CsAg3ClBr3 (Pm-3m)

CsAg3ClBr3 was derived from CsRb3ClBr3 (Pm-3m; itself a randomly generated crystal) by replacing Rb by Ag.

Quantum ESPRESSO relaxed the cell in PBEsol, with GBRV 1.5 ultrasoft PBEsol pseudopotentials, cutoffs of 50 Ry for the orbitals and 400 Ry for the density, and Gaussian smearing of 0.02 eV. That geometry also served for the hybrid PBE0 (VASP) and r2SCAN (GPAW). A copy was also relaxed with the machine-learned potential MACE-MPA-0.

Computing times, on virtual CPUs of a shared server
Method | k-points | One run
PBEsol (Quantum ESPRESSO) | 4×4×4 | 2.8 min on 2 CPUs
r2SCAN (GPAW) | 4×4×4 | not given
PBE0 (VASP) | 2×2×2 | not given
MACE-MPA-0 | n/a | under 1 s on 1 CPU
One run is the wall time to compute the 8-atom cell from scratch, at fixed geometry with those k-points, plus any analysis of its bands, orbitals and charges, which differs between methods.

A machine-learned potential finds that this structure, once disturbed, distorts and gains at least 279 meV per atom. The formation energy's elemental references include the Br2 molecule.

Band gap (eV): PBEsol gives 0.72, PBE0 gives 2.91, r2SCAN gives 1.39
Formation energy (eV/atom): PBEsol gives −0.475, MACE-MPA-0 gives −0.600
Volume per atom (Å³): PBEsol gives 28.46, MACE-MPA-0 gives 30.90
Bulk modulus (GPa): MACE-MPA-0 gives 22
Shear modulus (GPa): MACE-MPA-0 gives 6
Debye temperature from elasticity (K): MACE-MPA-0 gives 118

In PBEsol the gap is indirect; the valence edge is mainly Br p and Ag d; the conduction edge is mainly Ag s.

At 0 K, PBEsol finds it unstable, with imaginary vibration at the zone centre (down to 81i cm⁻¹).

The crystal is cubic (Pm-3m). Its primitive cell in fractional coordinates:
a, b, c = 6.106, 6.106, 6.106 Å; α, β, γ = 90°, 90°, 90°
Cl 0 0 0
Br 0.5 0.5 0
Br 0.5 0 0.5
Br 0 0.5 0.5
Ag 0 0.5 0
Ag 0.5 0 0
Ag 0 0 0.5
Cs 0.5 0.5 0.5

Cs has 6 Br at 3.05 Å; Ag has 4 Br at 3.05 and 2 Cl at 3.05 Å.